Relaxed structures from a DFT study of an adlayer of atomic O on N/Ti-terminated TiN(100)

They can include metastable forms and reference structures, such as a clean host or a free molecule. Learned potentials proposed many of the starting structures, and made any amorphous part.

A slab (N48OTi48), relaxed in rev-vdW-DF2 with the first 48 atoms held:
97
Lattice="10.7848 0 0 -4.148 9.9552 0 0 0 22.5" pbc="T T F"
N 0.01 0 6
Ti 2.084 0.415 6
N 4.158 0.83 6
Ti 6.232 1.244 6
N 8.306 1.659 6
Ti -0.405 2.074 6
N 1.669 2.489 6
Ti 3.743 2.904 6
N 5.817 3.318 6
Ti 7.891 3.733 6
N -0.82 4.148 6
Ti 1.254 4.563 6
N 3.328 4.978 6
Ti 5.402 5.392 6
N 7.476 5.807 6
Ti -1.234 6.222 6
N 0.84 6.637 6
Ti 2.914 7.052 6
N 4.988 7.466 6
Ti 7.062 7.881 6
N -1.649 8.296 6
Ti 0.425 8.711 6
N 2.499 9.126 6
Ti 4.573 9.54 6
Ti 0.01 0 8.115
N 2.084 0.415 8.115
Ti 4.158 0.83 8.115
N 6.232 1.244 8.115
Ti 8.306 1.659 8.115
N -0.405 2.074 8.115
Ti 1.669 2.489 8.115
N 3.743 2.904 8.115
Ti 5.817 3.318 8.115
N 7.891 3.733 8.115
Ti -0.82 4.148 8.115
N 1.254 4.563 8.115
Ti 3.328 4.978 8.115
N 5.402 5.392 8.115
Ti 7.476 5.807 8.115
N -1.234 6.222 8.115
Ti 0.84 6.637 8.115
N 2.914 7.052 8.115
Ti 4.988 7.466 8.115
N 7.062 7.881 8.115
Ti -1.649 8.296 8.115
N 0.425 8.711 8.115
Ti 2.499 9.126 8.115
N 4.573 9.54 8.115
N 0.01 0 10.228
Ti 2.033 0.4 10.223
Ti 6.243 1.252 10.22
N 8.311 1.656 10.245
Ti -0.399 2.021 10.223
N 1.67 2.49 10.247
Ti 3.751 2.909 10.224
N 5.819 3.317 10.241
Ti 7.889 3.721 10.22
Ti 1.257 4.572 10.224
N 3.329 4.978 10.244
Ti 5.4 5.383 10.224
Ti -1.231 6.235 10.22
N 0.838 6.638 10.241
Ti 2.906 7.046 10.224
N 4.987 7.466 10.247
Ti 7.056 7.934 10.223
N -1.654 8.299 10.245
Ti 0.414 8.704 10.22
Ti 4.624 9.556 10.223
N 4.15 0.828 10.251
N -0.818 4.14 10.251
N 7.475 5.816 10.251
N 2.507 9.128 10.251
Ti 4.167 0.833 12.235
Ti 8.312 1.656 12.239
Ti 1.667 2.485 12.238
Ti 5.82 3.317 12.238
Ti -0.819 4.158 12.235
Ti 3.329 4.978 12.239
Ti 7.476 5.798 12.235
Ti 0.837 6.639 12.238
Ti 4.991 7.471 12.238
Ti -1.655 8.3 12.239
Ti 2.49 9.122 12.235
N 2.103 0.421 12.353
N 6.235 1.24 12.381
N -0.406 2.094 12.353
N 3.743 2.901 12.383
N 7.896 3.733 12.381
N 1.252 4.561 12.383
N 5.406 5.395 12.383
N -1.239 6.223 12.381
N 2.915 7.055 12.383
N 7.063 7.862 12.353
N 0.423 8.715 12.381
N 4.555 9.534 12.353
Ti 0.011 0.001 12.858
O 0.01 0 14.505

A slab (N48OTi48), relaxed in rev-vdW-DF2 with the first 48 atoms held:
97
Lattice="10.7848 0 0 -4.148 9.9552 0 0 0 22.5" pbc="T T F"
N 0.01 0 6
Ti 2.084 0.415 6
N 4.158 0.83 6
Ti 6.232 1.244 6
N 8.306 1.659 6
Ti -0.405 2.074 6
N 1.669 2.489 6
Ti 3.743 2.904 6
N 5.817 3.318 6
Ti 7.891 3.733 6
N -0.82 4.148 6
Ti 1.254 4.563 6
N 3.328 4.978 6
Ti 5.402 5.392 6
N 7.476 5.807 6
Ti -1.234 6.222 6
N 0.84 6.637 6
Ti 2.914 7.052 6
N 4.988 7.466 6
Ti 7.062 7.881 6
N -1.649 8.296 6
Ti 0.425 8.711 6
N 2.499 9.126 6
Ti 4.573 9.54 6
Ti 0.01 0 8.115
N 2.084 0.415 8.115
Ti 4.158 0.83 8.115
N 6.232 1.244 8.115
Ti 8.306 1.659 8.115
N -0.405 2.074 8.115
Ti 1.669 2.489 8.115
N 3.743 2.904 8.115
Ti 5.817 3.318 8.115
N 7.891 3.733 8.115
Ti -0.82 4.148 8.115
N 1.254 4.563 8.115
Ti 3.328 4.978 8.115
N 5.402 5.392 8.115
Ti 7.476 5.807 8.115
N -1.234 6.222 8.115
Ti 0.84 6.637 8.115
N 2.914 7.052 8.115
Ti 4.988 7.466 8.115
N 7.062 7.881 8.115
Ti -1.649 8.296 8.115
N 0.425 8.711 8.115
Ti 2.499 9.126 8.115
N 4.573 9.54 8.115
Ti 2.091 0.381 10.217
Ti 6.225 1.278 10.217
N 8.299 1.664 10.238
Ti -0.417 2.057 10.211
N 1.666 2.475 10.232
Ti 3.736 2.946 10.236
Ti 7.857 3.727 10.217
N -0.832 4.14 10.233
Ti 1.276 4.596 10.21
Ti 5.36 5.383 10.236
Ti -1.192 6.232 10.237
Ti 2.892 7.019 10.21
N 4.999 7.475 10.232
Ti 7.095 7.887 10.217
Ti 0.432 8.668 10.237
N 2.502 9.14 10.233
Ti 4.584 9.558 10.211
N -4.131 9.951 10.238
N 4.158 0.83 10.252
N 5.797 3.332 10.25
N 3.321 4.983 10.306
N 7.476 5.807 10.252
N 0.847 6.632 10.307
N -1.629 8.283 10.251
Ti 4.158 0.829 12.237
Ti 8.296 1.666 12.231
Ti 1.653 2.458 12.213
Ti -0.842 4.122 12.213
N 1.156 4.416 12.207
Ti 7.477 5.807 12.237
N 3.011 7.199 12.207
Ti 5.01 7.493 12.213
Ti 2.514 9.157 12.213
Ti -4.128 9.949 12.23
Ti 5.786 3.339 12.254
Ti -1.618 8.275 12.254
N 2.099 0.4 12.386
N 6.217 1.26 12.386
N -0.418 2.054 12.37
N 3.712 2.919 12.402
N 7.872 3.741 12.386
N 5.377 5.415 12.401
N -1.209 6.199 12.402
N 7.081 7.873 12.386
N 0.456 8.696 12.402
N 4.586 9.56 12.37
Ti 3.215 5.053 12.528
Ti 0.953 6.561 12.52
O 2.091 5.803 13.881

A slab (N48O4Ti48), relaxed in rev-vdW-DF2 with the first 48 atoms held:
100
Lattice="10.7848 0 0 -4.148 9.9552 0 0 0 22.5" pbc="T T F"
N 0.01 0 6
Ti 2.084 0.415 6
N 4.158 0.83 6
Ti 6.232 1.244 6
N 8.306 1.659 6
Ti -0.405 2.074 6
N 1.669 2.489 6
Ti 3.743 2.904 6
N 5.817 3.318 6
Ti 7.891 3.733 6
N -0.82 4.148 6
Ti 1.254 4.563 6
N 3.328 4.978 6
Ti 5.402 5.392 6
N 7.476 5.807 6
Ti -1.234 6.222 6
N 0.84 6.637 6
Ti 2.914 7.052 6
N 4.988 7.466 6
Ti 7.062 7.881 6
N -1.649 8.296 6
Ti 0.425 8.711 6
N 2.499 9.126 6
Ti 4.573 9.54 6
Ti 0.01 0 8.115
N 2.084 0.415 8.115
Ti 4.158 0.83 8.115
N 6.232 1.244 8.115
Ti 8.306 1.659 8.115
N -0.405 2.074 8.115
Ti 1.669 2.489 8.115
N 3.743 2.904 8.115
Ti 5.817 3.318 8.115
N 7.891 3.733 8.115
Ti -0.82 4.148 8.115
N 1.254 4.563 8.115
Ti 3.328 4.978 8.115
N 5.402 5.392 8.115
Ti 7.476 5.807 8.115
N -1.234 6.222 8.115
Ti 0.84 6.637 8.115
N 2.914 7.052 8.115
Ti 4.988 7.466 8.115
N 7.062 7.881 8.115
Ti -1.649 8.296 8.115
N 0.425 8.711 8.115
Ti 2.499 9.126 8.115
N 4.573 9.54 8.115
Ti 2.08 0.474 10.205
Ti 6.236 1.186 10.205
Ti -0.367 2.13 10.237
N 1.665 2.492 10.23
Ti 3.688 2.884 10.205
Ti 7.947 3.752 10.205
N -0.815 4.145 10.23
Ti 1.217 4.507 10.237
Ti 5.399 5.451 10.205
Ti -1.231 6.163 10.205
Ti 2.951 7.108 10.237
N 4.983 7.469 10.23
Ti 7.006 7.862 10.205
Ti 0.48 8.73 10.205
N 2.503 9.123 10.23
Ti 4.536 9.485 10.237
N 0.001 0.006 10.269
N 4.158 0.83 10.253
N 8.315 1.653 10.269
N 5.817 3.318 10.265
N 3.32 4.983 10.269
N 7.476 5.807 10.253
N 0.848 6.631 10.269
N -1.649 8.296 10.265
Ti 0.01 0 12.244
Ti 4.158 0.83 12.238
Ti 8.306 1.659 12.244
Ti 5.817 3.319 12.222
Ti 3.328 4.978 12.244
Ti 7.477 5.807 12.238
Ti 0.84 6.637 12.244
Ti -1.649 8.296 12.222
N 2.09 0.383 12.322
N 6.226 1.277 12.322
N -0.431 2.035 12.337
N 3.775 2.911 12.322
N 7.859 3.726 12.322
N 1.281 4.602 12.337
N 5.408 5.36 12.322
N -1.24 6.254 12.322
N 2.887 7.012 12.337
N 7.094 7.888 12.322
N 0.393 8.704 12.322
N 4.599 9.58 12.337
Ti 1.698 2.47 12.822
Ti -0.848 4.167 12.822
Ti 5.016 7.447 12.822
Ti 2.471 9.145 12.822
O 1.801 2.402 14.446
O -0.95 4.236 14.446
O 5.119 7.379 14.446
O 2.368 9.213 14.446

A slab (N48O4Ti48), relaxed in rev-vdW-DF2 with the first 48 atoms held:
100
Lattice="10.7848 0 0 -4.148 9.9552 0 0 0 22.5" pbc="T T F"
N 0.01 0 6
Ti 2.084 0.415 6
N 4.158 0.83 6
Ti 6.232 1.244 6
N 8.306 1.659 6
Ti -0.405 2.074 6
N 1.669 2.489 6
Ti 3.743 2.904 6
N 5.817 3.318 6
Ti 7.891 3.733 6
N -0.82 4.148 6
Ti 1.254 4.563 6
N 3.328 4.978 6
Ti 5.402 5.392 6
N 7.476 5.807 6
Ti -1.234 6.222 6
N 0.84 6.637 6
Ti 2.914 7.052 6
N 4.988 7.466 6
Ti 7.062 7.881 6
N -1.649 8.296 6
Ti 0.425 8.711 6
N 2.499 9.126 6
Ti 4.573 9.54 6
Ti 0.01 0 8.115
N 2.084 0.415 8.115
Ti 4.158 0.83 8.115
N 6.232 1.244 8.115
Ti 8.306 1.659 8.115
N -0.405 2.074 8.115
Ti 1.669 2.489 8.115
N 3.743 2.904 8.115
Ti 5.817 3.318 8.115
N 7.891 3.733 8.115
Ti -0.82 4.148 8.115
N 1.254 4.563 8.115
Ti 3.328 4.978 8.115
N 5.402 5.392 8.115
Ti 7.476 5.807 8.115
N -1.234 6.222 8.115
Ti 0.84 6.637 8.115
N 2.914 7.052 8.115
Ti 4.988 7.466 8.115
N 7.062 7.881 8.115
Ti -1.649 8.296 8.115
N 0.425 8.711 8.115
Ti 2.499 9.126 8.115
N 4.573 9.54 8.115
N 4.15 0.835 10.206
Ti 6.182 1.242 10.218
Ti -0.387 2.027 10.218
Ti 7.874 3.78 10.218
Ti 1.304 4.565 10.218
N 3.336 4.972 10.206
N 7.468 5.812 10.206
Ti -1.284 6.22 10.218
Ti 2.931 7.004 10.218
Ti 0.407 8.758 10.218
Ti 4.623 9.542 10.218
N -4.13 9.95 10.206
Ti 2.084 0.415 10.255
N 8.298 1.664 10.261
N 1.671 2.488 10.264
Ti 3.743 2.904 10.255
N 5.816 3.32 10.264
N -0.812 4.143 10.261
Ti 5.402 5.392 10.255
N 0.832 6.642 10.261
N 4.989 7.465 10.264
Ti 7.062 7.881 10.255
N -1.651 8.297 10.264
N 2.506 9.121 10.261
Ti 8.313 1.654 12.238
Ti -0.827 4.153 12.238
Ti 0.847 6.632 12.238
Ti 2.492 9.131 12.238
N 2.084 0.415 12.337
N 6.259 1.247 12.332
N -0.413 2.1 12.332
Ti 1.676 2.484 12.255
N 3.743 2.904 12.336
Ti 5.81 3.323 12.255
N 7.899 3.707 12.332
N 1.227 4.56 12.332
N 5.402 5.392 12.337
N -1.207 6.225 12.332
N 2.906 7.078 12.332
Ti 4.995 7.462 12.255
N 7.062 7.881 12.337
Ti -1.656 8.301 12.255
N 0.433 8.684 12.332
N 4.545 9.537 12.332
Ti 0.002 0.005 12.859
Ti 4.166 0.824 12.859
Ti 3.321 4.983 12.859
Ti 7.484 5.802 12.86
O 10.736 0.04 14.487
O 4.218 0.79 14.487
O 3.269 5.016 14.488
O 7.536 5.768 14.488

A slab (N48O4Ti48), relaxed in rev-vdW-DF2 with the first 48 atoms held:
100
Lattice="10.7848 0 0 -4.148 9.9552 0 0 0 22.5" pbc="T T F"
N 0.01 0 6
Ti 2.084 0.415 6
N 4.158 0.83 6
Ti 6.232 1.244 6
N 8.306 1.659 6
Ti -0.405 2.074 6
N 1.669 2.489 6
Ti 3.743 2.904 6
N 5.817 3.318 6
Ti 7.891 3.733 6
N -0.82 4.148 6
Ti 1.254 4.563 6
N 3.328 4.978 6
Ti 5.402 5.392 6
N 7.476 5.807 6
Ti -1.234 6.222 6
N 0.84 6.637 6
Ti 2.914 7.052 6
N 4.988 7.466 6
Ti 7.062 7.881 6
N -1.649 8.296 6
Ti 0.425 8.711 6
N 2.499 9.126 6
Ti 4.573 9.54 6
Ti 0.01 0 8.115
N 2.084 0.415 8.115
Ti 4.158 0.83 8.115
N 6.232 1.244 8.115
Ti 8.306 1.659 8.115
N -0.405 2.074 8.115
Ti 1.669 2.489 8.115
N 3.743 2.904 8.115
Ti 5.817 3.318 8.115
N 7.891 3.733 8.115
Ti -0.82 4.148 8.115
N 1.254 4.563 8.115
Ti 3.328 4.978 8.115
N 5.402 5.392 8.115
Ti 7.476 5.807 8.115
N -1.234 6.222 8.115
Ti 0.84 6.637 8.115
N 2.914 7.052 8.115
Ti 4.988 7.466 8.115
N 7.062 7.881 8.115
Ti -1.649 8.296 8.115
N 0.425 8.711 8.115
Ti 2.499 9.126 8.115
N 4.573 9.54 8.115
Ti 2.079 0.475 10.206
Ti 6.235 1.19 10.212
Ti -0.368 2.133 10.23
N 1.663 2.493 10.229
Ti 3.686 2.885 10.206
Ti 7.932 3.79 10.23
N -0.82 4.148 10.237
Ti 1.214 4.506 10.23
Ti 5.46 5.411 10.206
N 7.482 5.803 10.229
Ti -1.271 6.163 10.23
Ti 2.911 7.106 10.212
Ti 7.067 7.821 10.206
Ti 0.476 8.729 10.212
N 2.499 9.126 10.224
Ti 4.522 9.522 10.212
N 0.003 -0.001 10.265
N 4.157 0.831 10.255
N 8.31 1.665 10.268
N 5.819 3.312 10.265
N 3.326 4.984 10.265
N 0.836 6.631 10.268
N 4.989 7.465 10.255
N -1.642 8.297 10.265
Ti 0.015 0.006 12.233
Ti 4.163 0.826 12.24
Ti 8.298 1.647 12.245
Ti 5.822 3.325 12.233
Ti 3.324 4.971 12.233
Ti 0.848 6.649 12.245
Ti 4.983 7.47 12.24
Ti -1.653 8.29 12.233
N 2.088 0.384 12.32
N 6.226 1.268 12.333
N -0.426 2.023 12.329
N 3.774 2.912 12.32
N 7.853 3.694 12.329
N 1.293 4.603 12.329
N 5.372 5.384 12.32
N -1.212 6.273 12.329
N 2.92 7.029 12.333
N 7.058 7.913 12.32
N 0.401 8.708 12.333
N 4.597 9.544 12.333
Ti 1.706 2.464 12.836
Ti -0.819 4.148 12.783
Ti 7.439 5.832 12.836
Ti 2.499 9.126 12.833
O -0.819 4.148 14.409
O 1.849 2.369 14.456
O 7.297 5.927 14.456
O 2.499 9.126 14.466

A slab (N48O4Ti48), relaxed in rev-vdW-DF2 with the first 48 atoms held:
100
Lattice="10.7848 0 0 -4.148 9.9552 0 0 0 22.5" pbc="T T F"
N 0.01 0 6
Ti 2.084 0.415 6
N 4.158 0.83 6
Ti 6.232 1.244 6
N 8.306 1.659 6
Ti -0.405 2.074 6
N 1.669 2.489 6
Ti 3.743 2.904 6
N 5.817 3.318 6
Ti 7.891 3.733 6
N -0.82 4.148 6
Ti 1.254 4.563 6
N 3.328 4.978 6
Ti 5.402 5.392 6
N 7.476 5.807 6
Ti -1.234 6.222 6
N 0.84 6.637 6
Ti 2.914 7.052 6
N 4.988 7.466 6
Ti 7.062 7.881 6
N -1.649 8.296 6
Ti 0.425 8.711 6
N 2.499 9.126 6
Ti 4.573 9.54 6
Ti 0.01 0 8.115
N 2.084 0.415 8.115
Ti 4.158 0.83 8.115
N 6.232 1.244 8.115
Ti 8.306 1.659 8.115
N -0.405 2.074 8.115
Ti 1.669 2.489 8.115
N 3.743 2.904 8.115
Ti 5.817 3.318 8.115
N 7.891 3.733 8.115
Ti -0.82 4.148 8.115
N 1.254 4.563 8.115
Ti 3.328 4.978 8.115
N 5.402 5.392 8.115
Ti 7.476 5.807 8.115
N -1.234 6.222 8.115
Ti 0.84 6.637 8.115
N 2.914 7.052 8.115
Ti 4.988 7.466 8.115
N 7.062 7.881 8.115
Ti -1.649 8.296 8.115
N 0.425 8.711 8.115
Ti 2.499 9.126 8.115
N 4.573 9.54 8.115
Ti 2.035 0.4 10.221
Ti 6.253 1.194 10.217
Ti -0.4 2.023 10.221
Ti 3.738 2.954 10.221
Ti 7.87 3.784 10.217
Ti 1.303 4.577 10.221
N 3.332 4.984 10.206
Ti 5.401 5.404 10.249
N 7.467 5.813 10.204
Ti -1.29 6.223 10.217
Ti 2.924 7.055 10.249
Ti 7.051 7.878 10.25
Ti 0.48 8.71 10.217
N 2.508 9.12 10.204
Ti 4.574 9.529 10.25
N -4.142 9.949 10.206
N 4.152 0.834 10.264
N 8.306 1.665 10.262
N 1.669 2.489 10.252
N 5.817 3.312 10.262
N -0.814 4.144 10.264
N 0.834 6.635 10.262
N 4.988 7.466 10.276
N -1.644 8.298 10.262
Ti 4.166 0.825 12.238
Ti 8.309 1.649 12.246
Ti 1.669 2.489 12.241
Ti 5.814 3.329 12.246
Ti -0.827 4.153 12.238
Ti 0.851 6.638 12.246
Ti -1.66 8.295 12.246
N 2.113 0.419 12.333
N 6.228 1.269 12.331
N -0.412 2.102 12.333
N 3.75 2.875 12.333
N 7.895 3.709 12.331
N 1.226 4.558 12.333
N 5.402 5.389 12.335
N -1.21 6.227 12.331
N 2.911 7.051 12.335
Ti 4.988 7.466 12.269
N 7.065 7.882 12.335
N 0.401 8.705 12.331
N 4.572 9.544 12.335
Ti 0.016 0.009 12.857
Ti 3.322 4.969 12.857
Ti 7.483 5.803 12.858
Ti 2.493 9.13 12.858
O 0.048 0.057 14.485
O 3.289 4.92 14.485
O 7.533 5.769 14.487
O 2.442 9.164 14.487

A slab (N48O6Ti48), relaxed in rev-vdW-DF2 with the first 48 atoms held:
102
Lattice="10.7848 0 0 -4.148 9.9552 0 0 0 22.5" pbc="T T F"
N 0.01 0 6
Ti 2.084 0.415 6
N 4.158 0.83 6
Ti 6.232 1.244 6
N 8.306 1.659 6
Ti -0.405 2.074 6
N 1.669 2.489 6
Ti 3.743 2.904 6
N 5.817 3.318 6
Ti 7.891 3.733 6
N -0.82 4.148 6
Ti 1.254 4.563 6
N 3.328 4.978 6
Ti 5.402 5.392 6
N 7.476 5.807 6
Ti -1.234 6.222 6
N 0.84 6.637 6
Ti 2.914 7.052 6
N 4.988 7.466 6
Ti 7.062 7.881 6
N -1.649 8.296 6
Ti 0.425 8.711 6
N 2.499 9.126 6
Ti 4.573 9.54 6
Ti 0.01 0 8.115
N 2.084 0.415 8.115
Ti 4.158 0.83 8.115
N 6.232 1.244 8.115
Ti 8.306 1.659 8.115
N -0.405 2.074 8.115
Ti 1.669 2.489 8.115
N 3.743 2.904 8.115
Ti 5.817 3.318 8.115
N 7.891 3.733 8.115
Ti -0.82 4.148 8.115
N 1.254 4.563 8.115
Ti 3.328 4.978 8.115
N 5.402 5.392 8.115
Ti 7.476 5.807 8.115
N -1.234 6.222 8.115
Ti 0.84 6.637 8.115
N 2.914 7.052 8.115
Ti 4.988 7.466 8.115
N 7.062 7.881 8.115
Ti -1.649 8.296 8.115
N 0.425 8.711 8.115
Ti 2.499 9.126 8.115
N 4.573 9.54 8.115
Ti 2.122 0.472 10.225
N 4.158 0.83 10.225
Ti 6.194 1.188 10.226
Ti -0.367 2.131 10.225
N 1.669 2.489 10.225
Ti 3.705 2.847 10.226
Ti 7.929 3.79 10.225
N -0.82 4.148 10.225
Ti 1.217 4.506 10.226
Ti 5.44 5.449 10.225
N 7.476 5.807 10.225
Ti -1.272 6.165 10.226
Ti 2.951 7.108 10.226
N 4.987 7.466 10.225
Ti 7.024 7.824 10.226
Ti 0.463 8.768 10.226
N 2.499 9.126 10.225
Ti 4.534 9.483 10.226
N 0.01 0 10.273
N 8.306 1.659 10.273
N 5.817 3.318 10.274
N 3.328 4.977 10.274
N 0.839 6.637 10.273
N -1.649 8.296 10.273
Ti 0.011 0.001 12.242
Ti 8.306 1.658 12.242
Ti 5.818 3.319 12.242
Ti 3.327 4.976 12.242
Ti 0.839 6.638 12.242
Ti -1.65 8.295 12.242
N 2.054 0.37 12.309
N 6.262 1.288 12.308
N -0.434 2.029 12.308
N 3.772 2.948 12.308
N 7.861 3.689 12.308
N 1.284 4.607 12.307
N 5.373 5.347 12.308
N -1.205 6.266 12.308
N 2.884 7.007 12.308
N 7.092 7.925 12.308
N 0.395 8.666 12.308
N 4.602 9.585 12.308
Ti 4.158 0.829 12.799
Ti 1.67 2.489 12.8
Ti -0.819 4.147 12.799
Ti 7.477 5.807 12.799
Ti 4.988 7.465 12.798
Ti 2.499 9.125 12.799
O 4.16 0.829 14.415
O 1.673 2.487 14.416
O -0.817 4.146 14.415
O 7.48 5.804 14.416
O 4.99 7.466 14.415
O 2.502 9.123 14.416

A slab (N48O6Ti48), relaxed in rev-vdW-DF2 with the first 48 atoms held:
102
Lattice="10.7848 0 0 -4.148 9.9552 0 0 0 22.5" pbc="T T F"
N 0.01 0 6
Ti 2.084 0.415 6
N 4.158 0.83 6
Ti 6.232 1.244 6
N 8.306 1.659 6
Ti -0.405 2.074 6
N 1.669 2.489 6
Ti 3.743 2.904 6
N 5.817 3.318 6
Ti 7.891 3.733 6
N -0.82 4.148 6
Ti 1.254 4.563 6
N 3.328 4.978 6
Ti 5.402 5.392 6
N 7.476 5.807 6
Ti -1.234 6.222 6
N 0.84 6.637 6
Ti 2.914 7.052 6
N 4.988 7.466 6
Ti 7.062 7.881 6
N -1.649 8.296 6
Ti 0.425 8.711 6
N 2.499 9.126 6
Ti 4.573 9.54 6
Ti 0.01 0 8.115
N 2.084 0.415 8.115
Ti 4.158 0.83 8.115
N 6.232 1.244 8.115
Ti 8.306 1.659 8.115
N -0.405 2.074 8.115
Ti 1.669 2.489 8.115
N 3.743 2.904 8.115
Ti 5.817 3.318 8.115
N 7.891 3.733 8.115
Ti -0.82 4.148 8.115
N 1.254 4.563 8.115
Ti 3.328 4.978 8.115
N 5.402 5.392 8.115
Ti 7.476 5.807 8.115
N -1.234 6.222 8.115
Ti 0.84 6.637 8.115
N 2.914 7.052 8.115
Ti 4.988 7.466 8.115
N 7.062 7.881 8.115
Ti -1.649 8.296 8.115
N 0.425 8.711 8.115
Ti 2.499 9.126 8.115
N 4.573 9.54 8.115
N 0.01 -0.001 10.181
Ti 2.082 0.422 10.249
N 4.157 0.83 10.205
Ti 6.198 1.195 10.25
Ti -0.396 2.075 10.249
Ti 3.735 2.903 10.247
Ti 7.925 3.785 10.249
N -0.819 4.147 10.205
Ti 1.257 4.554 10.247
N 3.328 4.977 10.181
Ti 5.401 5.4 10.247
N 7.476 5.808 10.206
Ti -1.269 6.173 10.249
Ti 2.922 7.052 10.247
Ti 7.053 7.88 10.249
Ti 0.458 8.763 10.249
N 2.5 9.125 10.205
Ti 4.576 9.532 10.248
N 8.3 1.664 10.279
N 1.669 2.489 10.274
N 5.823 3.314 10.278
N 0.833 6.641 10.278
N 4.988 7.466 10.274
N -1.643 8.291 10.279
N 2.08 0.414 12.311
N 6.261 1.287 12.321
Ti 8.312 1.656 12.258
N -0.404 2.071 12.309
Ti 1.669 2.488 12.266
N 3.743 2.908 12.311
Ti 5.808 3.325 12.259
N 7.862 3.689 12.322
N 1.259 4.565 12.31
N 5.398 5.391 12.311
N -1.206 6.265 12.322
Ti 0.848 6.631 12.259
N 2.914 7.047 12.31
Ti 4.988 7.466 12.266
N 7.061 7.885 12.311
Ti -1.656 8.301 12.259
N 0.396 8.667 12.321
N 4.577 9.541 12.31
Ti 4.134 0.847 12.84
Ti -0.793 4.132 12.839
Ti 7.452 5.824 12.84
Ti 2.524 9.109 12.839
Ti 0.009 0 12.865
Ti 3.327 4.978 12.864
O 0.007 0.001 14.485
O 4.067 0.891 14.457
O -0.725 4.087 14.456
O 3.326 4.978 14.485
O 7.385 5.867 14.457
O 2.592 9.062 14.456

A slab (N48O6Ti48), relaxed in rev-vdW-DF2 with the first 48 atoms held:
102
Lattice="10.7848 0 0 -4.148 9.9552 0 0 0 22.5" pbc="T T F"
N 0.01 0 6
Ti 2.084 0.415 6
N 4.158 0.83 6
Ti 6.232 1.244 6
N 8.306 1.659 6
Ti -0.405 2.074 6
N 1.669 2.489 6
Ti 3.743 2.904 6
N 5.817 3.318 6
Ti 7.891 3.733 6
N -0.82 4.148 6
Ti 1.254 4.563 6
N 3.328 4.978 6
Ti 5.402 5.392 6
N 7.476 5.807 6
Ti -1.234 6.222 6
N 0.84 6.637 6
Ti 2.914 7.052 6
N 4.988 7.466 6
Ti 7.062 7.881 6
N -1.649 8.296 6
Ti 0.425 8.711 6
N 2.499 9.126 6
Ti 4.573 9.54 6
Ti 0.01 0 8.115
N 2.084 0.415 8.115
Ti 4.158 0.83 8.115
N 6.232 1.244 8.115
Ti 8.306 1.659 8.115
N -0.405 2.074 8.115
Ti 1.669 2.489 8.115
N 3.743 2.904 8.115
Ti 5.817 3.318 8.115
N 7.891 3.733 8.115
Ti -0.82 4.148 8.115
N 1.254 4.563 8.115
Ti 3.328 4.978 8.115
N 5.402 5.392 8.115
Ti 7.476 5.807 8.115
N -1.234 6.222 8.115
Ti 0.84 6.637 8.115
N 2.914 7.052 8.115
Ti 4.988 7.466 8.115
N 7.062 7.881 8.115
Ti -1.649 8.296 8.115
N 0.425 8.711 8.115
Ti 2.499 9.126 8.115
N 4.573 9.54 8.115
N 0.011 0.001 10.203
Ti 2.084 0.415 10.236
N 4.157 0.829 10.204
Ti 6.182 1.278 10.245
Ti -0.405 2.074 10.236
Ti 3.793 2.871 10.245
N 5.818 3.32 10.203
Ti 7.891 3.733 10.236
N -0.821 4.147 10.204
Ti 1.205 4.596 10.245
Ti 5.402 5.393 10.236
Ti -1.185 6.189 10.245
N 0.84 6.638 10.203
Ti 2.913 7.052 10.236
N 4.987 7.465 10.204
Ti 7.012 7.914 10.245
Ti 0.425 8.711 10.236
Ti 4.622 9.507 10.245
N 8.3 1.65 10.278
N 1.675 2.498 10.278
N 3.322 4.969 10.278
N 7.482 5.816 10.278
N -1.655 8.287 10.278
N 2.505 9.135 10.278
N 2.084 0.415 12.298
N 6.276 1.215 12.324
Ti 8.306 1.659 12.259
N -0.405 2.074 12.298
Ti 1.669 2.488 12.259
N 3.699 2.933 12.324
N 7.891 3.733 12.298
N 1.298 4.533 12.324
Ti 3.329 4.978 12.26
N 5.403 5.392 12.298
Ti 7.476 5.807 12.259
N -1.278 6.251 12.324
N 2.914 7.052 12.298
N 7.106 7.852 12.324
Ti -1.649 8.296 12.26
N 0.425 8.711 12.298
Ti 2.499 9.125 12.26
N 4.529 9.57 12.324
Ti 0.026 0.024 12.834
Ti 4.142 0.806 12.833
Ti 5.834 3.343 12.834
Ti -0.836 4.124 12.833
Ti 0.856 6.661 12.834
Ti 4.972 7.443 12.832
O 4.093 0.732 14.45
O -0.885 4.05 14.45
O 4.923 7.37 14.45
O 0.077 0.101 14.451
O 5.884 3.419 14.451
O 0.906 6.737 14.451
